Relaxed structures from a DFT study of these cases:
- B in place of one N atom in the top plane of the N-terminated ε-TaN(10-11) surface
- B in place of one N atom 0.8 Å below the N-terminated ε-TaN(10-11) surface
- B in place of one N atom 2.4 Å below the N-terminated ε-TaN(10-11) surface
- B in place of one N atom 4.8 Å below the N-terminated ε-TaN(10-11) surface

They can include metastable forms, forms that only their symmetry keeps from distorting, and reference structures, such as a clean host or a free molecule. Many lattices were held, and may come from another functional. Learned potentials proposed many of the starting structures, and made any amorphous part.

A slab (1 B, 44 N and 45 Ta atoms), relaxed in rev-vdW-DF2 with the first 33 atoms held:
90
Lattice="9.488 0 0 -3.4012 8.8574 0 0 0 25.2" pbc="T T F"
N 0.359 2.33 5.5
N 5.551 5.282 5.5
N 1.255 8.235 5.5
Ta 6.535 0.306 6.053
Ta 2.239 3.258 6.053
Ta -2.057 6.211 6.053
Ta 0.359 0.523 6.462
N 7.238 2.316 6.462
Ta 5.551 3.475 6.462
N 2.942 5.268 6.462
Ta 1.254 6.428 6.462
N -1.355 8.221 6.462
Ta 3.671 0.74 6.87
Ta -0.625 3.692 6.87
Ta 4.566 6.645 6.87
N 3.864 2.828 7.423
N -0.433 5.78 7.423
N 4.759 8.732 7.423
N 5.551 0.68 7.949
N 1.254 3.633 7.949
N 6.446 6.585 7.949
Ta 7.431 1.608 8.502
Ta 3.134 4.561 8.502
Ta -1.162 7.513 8.502
N 2.942 0.666 8.91
Ta 1.254 1.825 8.91
N -1.355 3.619 8.91
Ta 6.446 4.778 8.91
N 3.837 6.571 8.91
Ta 2.15 7.73 8.91
Ta 4.566 2.043 9.318
Ta 0.27 4.995 9.318
Ta 5.462 7.948 9.318
N -0.43 1.179 9.875
N 4.762 4.131 9.878
N 0.467 7.084 9.878
N 6.444 1.98 10.404
N 2.15 4.933 10.405
N -2.145 7.883 10.405
Ta 8.327 2.916 10.949
Ta 4.033 5.867 10.953
Ta -0.263 8.82 10.952
Ta 6.449 0.175 11.359
N 3.838 1.97 11.37
Ta 2.155 3.128 11.358
N -0.459 4.927 11.366
Ta -2.144 6.082 11.363
N 4.733 7.877 11.369
Ta 0.273 0.397 11.771
Ta 5.463 3.35 11.777
Ta 1.171 6.302 11.776
N 0.469 2.487 12.316
N 5.66 5.44 12.327
N 1.366 8.391 12.325
N 7.345 3.288 12.847
N 2.156 0.328 12.85
N 3.053 6.238 12.852
Ta 4.033 1.264 13.423
Ta -0.261 4.218 13.414
Ta 4.931 7.176 13.426
N 9.036 0.325 13.8
Ta 7.352 1.476 13.8
N 4.739 3.27 13.819
Ta 3.054 4.429 13.812
N 0.443 6.221 13.811
Ta -1.241 7.383 13.825
Ta 1.164 1.696 14.219
Ta 6.352 4.652 14.23
Ta 2.07 7.594 14.231
N 5.661 0.831 14.757
N 1.357 3.79 14.766
N 6.539 6.745 14.763
N 3.041 1.609 15.305
N -1.248 4.554 15.282
N 3.957 7.511 15.327
Ta 4.948 2.631 15.9
Ta 0.653 5.583 15.884
Ta 5.892 8.562 15.911
N 0.385 1.703 16.226
Ta 8.155 2.722 16.208
Ta 3.856 5.643 16.226
Ta -0.353 8.6 16.222
N 5.589 4.622 16.281
N 1.379 7.548 16.296
Ta 6.356 0.138 16.563
Ta 2.067 3.05 16.567
Ta -2.266 6.033 16.568
N 6.518 2.03 17.131
N 2.215 4.95 17.123
B -2.021 7.944 17.454

A slab (1 B, 44 N and 45 Ta atoms), relaxed in rev-vdW-DF2 with the first 33 atoms held:
90
Lattice="9.488 0 0 -3.4012 8.8574 0 0 0 25.2" pbc="T T F"
N 0.359 2.33 5.5
N 5.551 5.282 5.5
N 1.255 8.235 5.5
Ta 6.535 0.306 6.053
Ta 2.239 3.258 6.053
Ta -2.057 6.211 6.053
Ta 0.359 0.523 6.462
N 7.238 2.316 6.462
Ta 5.551 3.475 6.462
N 2.942 5.268 6.462
Ta 1.254 6.428 6.462
N -1.355 8.221 6.462
Ta 3.671 0.74 6.87
Ta -0.625 3.692 6.87
Ta 4.566 6.645 6.87
N 3.864 2.828 7.423
N -0.433 5.78 7.423
N 4.759 8.732 7.423
N 5.551 0.68 7.949
N 1.254 3.633 7.949
N 6.446 6.585 7.949
Ta 7.431 1.608 8.502
Ta 3.134 4.561 8.502
Ta -1.162 7.513 8.502
N 2.942 0.666 8.91
Ta 1.254 1.825 8.91
N -1.355 3.619 8.91
Ta 6.446 4.778 8.91
N 3.837 6.571 8.91
Ta 2.15 7.73 8.91
Ta 4.566 2.043 9.318
Ta 0.27 4.995 9.318
Ta 5.462 7.948 9.318
N -0.428 1.179 9.879
N 4.762 4.13 9.876
N 0.466 7.084 9.879
N 6.447 1.982 10.403
N 2.146 4.93 10.406
N -2.146 7.886 10.404
Ta 4.025 5.865 10.945
Ta 8.332 2.916 10.956
Ta -0.267 8.822 10.951
Ta 6.447 0.179 11.358
N 3.837 1.973 11.367
Ta 2.152 3.128 11.371
N -0.456 4.921 11.378
Ta -2.139 6.082 11.357
N 4.729 7.877 11.359
Ta 0.278 0.397 11.773
Ta 5.466 3.347 11.772
Ta 1.164 6.299 11.778
N 0.473 2.484 12.344
N 5.657 5.439 12.309
N 1.359 8.392 12.322
N 3.044 6.235 12.848
N 2.154 0.346 12.859
N 7.35 3.293 12.851
Ta 4.038 1.263 13.417
Ta -0.256 4.214 13.441
Ta 4.919 7.167 13.39
N 9.037 0.32 13.799
Ta 7.365 1.482 13.807
N 4.741 3.274 13.806
Ta 3.044 4.425 13.82
N 0.44 6.216 13.825
Ta -1.24 7.387 13.816
Ta 6.352 4.662 14.217
Ta 2.059 7.606 14.221
Ta 1.168 1.69 14.257
N 6.529 6.734 14.706
N 5.671 0.841 14.755
N 1.357 3.784 14.793
N 3.072 1.599 15.273
N -1.266 4.594 15.33
N 3.924 7.512 15.265
Ta 5.802 8.485 15.843
Ta 4.942 2.65 15.879
Ta 0.676 5.613 15.914
Ta 3.914 5.692 16.241
Ta -0.42 8.586 16.226
Ta 8.104 2.745 16.254
N 5.64 4.625 16.293
N 1.382 7.573 16.303
N 0.375 1.73 16.457
Ta -2.266 6.065 16.503
Ta 6.359 0.117 16.55
Ta 2.19 3.089 16.594
B 1.292 0.871 17.121
N 6.493 2.042 17.128
N 2.274 4.994 17.144

A slab (1 B, 44 N and 45 Ta atoms), relaxed in rev-vdW-DF2 with the first 33 atoms held:
90
Lattice="9.488 0 0 -3.4012 8.8574 0 0 0 25.2" pbc="T T F"
N 0.359 2.33 5.5
N 5.551 5.282 5.5
N 1.255 8.235 5.5
Ta 6.535 0.306 6.053
Ta 2.239 3.258 6.053
Ta -2.057 6.211 6.053
Ta 0.359 0.523 6.462
N 7.238 2.316 6.462
Ta 5.551 3.475 6.462
N 2.942 5.268 6.462
Ta 1.254 6.428 6.462
N -1.355 8.221 6.462
Ta 3.671 0.74 6.87
Ta -0.625 3.692 6.87
Ta 4.566 6.645 6.87
N 3.864 2.828 7.423
N -0.433 5.78 7.423
N 4.759 8.732 7.423
N 5.551 0.68 7.949
N 1.254 3.633 7.949
N 6.446 6.585 7.949
Ta 7.431 1.608 8.502
Ta 3.134 4.561 8.502
Ta -1.162 7.513 8.502
N 2.942 0.666 8.91
Ta 1.254 1.825 8.91
N -1.355 3.619 8.91
Ta 6.446 4.778 8.91
N 3.837 6.571 8.91
Ta 2.15 7.73 8.91
Ta 4.566 2.043 9.318
Ta 0.27 4.995 9.318
Ta 5.462 7.948 9.318
N -0.43 1.178 9.876
N 4.764 4.13 9.879
N 0.467 7.083 9.876
N 6.445 1.981 10.404
N 2.153 4.93 10.403
N -2.15 7.884 10.404
Ta 8.326 2.916 10.949
Ta -0.267 8.821 10.95
Ta 4.036 5.867 10.955
Ta 6.45 0.177 11.359
N 3.839 1.97 11.367
Ta 2.155 3.126 11.358
N -0.459 4.927 11.36
Ta -2.148 6.078 11.361
N 4.731 7.878 11.375
Ta 0.266 0.398 11.777
Ta 5.467 3.35 11.782
Ta 1.178 6.301 11.77
N 0.465 2.488 12.315
N 5.658 5.437 12.33
N 1.366 8.389 12.319
N 2.144 0.344 12.845
N 7.349 3.294 12.848
N 3.063 6.228 12.853
Ta 4.022 1.253 13.416
Ta -0.253 4.226 13.401
Ta 4.94 7.166 13.435
N 9.01 0.334 13.823
Ta 7.327 1.492 13.817
N 4.749 3.238 13.818
Ta 3.079 4.418 13.818
N 0.454 6.227 13.793
Ta -1.231 7.391 13.793
Ta 1.134 1.707 14.23
Ta 2.078 7.587 14.223
Ta 6.357 4.654 14.272
N 1.366 3.791 14.745
N 5.641 0.8 14.752
N 6.569 6.764 14.752
N -1.209 4.604 15.242
N 3.003 1.588 15.289
N 3.97 7.473 15.336
Ta 4.874 2.594 15.906
Ta 0.682 5.609 15.873
Ta 5.84 8.592 15.902
Ta -0.428 8.607 16.218
N 0.343 1.769 16.281
Ta 8.028 2.793 16.274
Ta 3.867 5.586 16.26
N 1.332 7.579 16.279
Ta -2.12 6.057 16.534
Ta 6.36 0.105 16.557
Ta 2.038 3.085 16.555
B 5.8 4.559 16.591
N 6.411 1.967 17.148
N 2.195 4.972 17.142
N -2.093 8.008 17.12

A slab (1 B, 44 N and 45 Ta atoms), relaxed in rev-vdW-DF2 with the first 33 atoms held:
90
Lattice="9.488 0 0 -3.4012 8.8574 0 0 0 25.2" pbc="T T F"
N 0.359 2.33 5.5
N 5.551 5.282 5.5
N 1.255 8.235 5.5
Ta 6.535 0.306 6.053
Ta 2.239 3.258 6.053
Ta -2.057 6.211 6.053
Ta 0.359 0.523 6.462
N 7.238 2.316 6.462
Ta 5.551 3.475 6.462
N 2.942 5.268 6.462
Ta 1.254 6.428 6.462
N -1.355 8.221 6.462
Ta 3.671 0.74 6.87
Ta -0.625 3.692 6.87
Ta 4.566 6.645 6.87
N 3.864 2.828 7.423
N -0.433 5.78 7.423
N 4.759 8.732 7.423
N 5.551 0.68 7.949
N 1.254 3.633 7.949
N 6.446 6.585 7.949
Ta 7.431 1.608 8.502
Ta 3.134 4.561 8.502
Ta -1.162 7.513 8.502
N 2.942 0.666 8.91
Ta 1.254 1.825 8.91
N -1.355 3.619 8.91
Ta 6.446 4.778 8.91
N 3.837 6.571 8.91
Ta 2.15 7.73 8.91
Ta 4.566 2.043 9.318
Ta 0.27 4.995 9.318
Ta 5.462 7.948 9.318
N -0.427 1.18 9.876
N 4.763 4.13 9.876
N 0.466 7.083 9.875
N 6.448 1.98 10.401
N 2.148 4.93 10.402
N -2.149 7.879 10.411
Ta 8.334 2.917 10.952
Ta 4.032 5.866 10.951
Ta -0.267 8.819 10.951
N 4.734 7.882 11.347
Ta 6.449 0.175 11.352
N 3.839 1.969 11.365
Ta 2.156 3.127 11.359
N -0.462 4.926 11.374
Ta -2.154 6.079 11.382
Ta 0.271 0.402 11.778
Ta 5.467 3.343 11.779
Ta 1.166 6.299 11.774
N 0.475 2.493 12.326
N 5.64 5.422 12.324
N 1.363 8.391 12.311
N 2.147 0.344 12.846
N 7.363 3.278 12.838
N 3.041 6.238 12.841
Ta 4.031 1.256 13.417
Ta -0.255 4.217 13.432
Ta 4.919 7.196 13.413
N 9.025 0.343 13.815
Ta 7.355 1.483 13.812
N 4.745 3.241 13.811
Ta 3.081 4.427 13.799
N 0.448 6.21 13.814
Ta -1.209 7.397 13.814
Ta 1.168 1.696 14.239
Ta 6.378 4.615 14.247
Ta 2.046 7.605 14.219
N 5.655 0.827 14.758
N 1.394 3.796 14.754
B 6.477 6.715 14.847
N 3.044 1.586 15.31
N 3.909 7.538 15.282
N -1.214 4.518 15.354
Ta 4.954 2.619 15.905
Ta 0.722 5.596 15.884
Ta 5.863 8.555 15.927
Ta 8.183 2.677 16.247
Ta 3.989 5.674 16.181
Ta -0.435 8.583 16.24
N 0.47 1.711 16.303
N 5.658 4.546 16.332
N 1.331 7.582 16.292
Ta 6.355 0.114 16.561
Ta 2.125 3.111 16.554
Ta -2.197 5.996 16.6
N 6.525 1.997 17.141
N 2.317 5.018 17.089
N -2.058 7.93 17.178

A slab (1 B, 44 N and 45 Ta atoms), relaxed in rev-vdW-DF2 with the first 33 atoms held:
90
Lattice="9.488 0 0 -3.4012 8.8574 0 0 0 25.2" pbc="T T F"
N 0.359 2.33 5.5
N 5.551 5.282 5.5
N 1.255 8.235 5.5
Ta 6.535 0.306 6.053
Ta 2.239 3.258 6.053
Ta -2.057 6.211 6.053
Ta 0.359 0.523 6.462
N 7.238 2.316 6.462
Ta 5.551 3.475 6.462
N 2.942 5.268 6.462
Ta 1.254 6.428 6.462
N -1.355 8.221 6.462
Ta 3.671 0.74 6.87
Ta -0.625 3.692 6.87
Ta 4.566 6.645 6.87
N 3.864 2.828 7.423
N -0.433 5.78 7.423
N 4.759 8.732 7.423
N 5.551 0.68 7.949
N 1.254 3.633 7.949
N 6.446 6.585 7.949
Ta 7.431 1.608 8.502
Ta 3.134 4.561 8.502
Ta -1.162 7.513 8.502
N 2.942 0.666 8.91
Ta 1.254 1.825 8.91
N -1.355 3.619 8.91
Ta 6.446 4.778 8.91
N 3.837 6.571 8.91
Ta 2.15 7.73 8.91
Ta 4.566 2.043 9.318
Ta 0.27 4.995 9.318
Ta 5.462 7.948 9.318
N -0.438 1.167 9.869
N 4.764 4.131 9.877
N 0.47 7.086 9.877
N 6.44 1.976 10.401
N 2.144 4.952 10.395
N -2.135 7.878 10.388
Ta 8.325 2.932 10.956
Ta 4.031 5.865 10.953
Ta -0.256 8.815 10.957
Ta 2.194 3.139 11.34
Ta 6.459 0.174 11.356
N 3.858 1.949 11.376
N -0.474 4.952 11.363
Ta -2.153 6.089 11.361
N 4.732 7.862 11.369
Ta 0.294 0.372 11.795
Ta 5.458 3.347 11.782
Ta 1.171 6.301 11.779
N 5.655 5.436 12.329
N 1.381 8.389 12.325
B 0.442 2.469 12.358
N 7.324 3.317 12.849
N 2.186 0.299 12.87
N 3.053 6.23 12.855
Ta 4.055 1.255 13.427
Ta -0.272 4.234 13.421
Ta 4.932 7.155 13.431
N 9.066 0.267 13.845
Ta 7.423 1.493 13.787
N 4.735 3.265 13.825
Ta 3.049 4.417 13.816
N 0.469 6.23 13.832
Ta -1.22 7.367 13.828
Ta 1.19 1.664 14.243
Ta 6.349 4.645 14.239
Ta 2.078 7.602 14.229
N 5.709 0.846 14.745
N 1.365 3.783 14.793
N 6.562 6.73 14.779
N 3.083 1.591 15.337
N -1.255 4.55 15.331
N 3.948 7.49 15.314
Ta 4.973 2.641 15.9
Ta 0.67 5.594 15.909
Ta 5.852 8.536 15.917
Ta 8.206 2.694 16.237
Ta 3.881 5.647 16.245
Ta -0.402 8.594 16.247
N 0.457 1.662 16.327
N 5.625 4.632 16.301
N 1.353 7.588 16.293
Ta 6.394 0.135 16.551
Ta 2.089 3.079 16.575
Ta -2.212 6.028 16.575
N 6.548 2.032 17.12
N 2.232 4.978 17.146
N -2.059 7.924 17.14
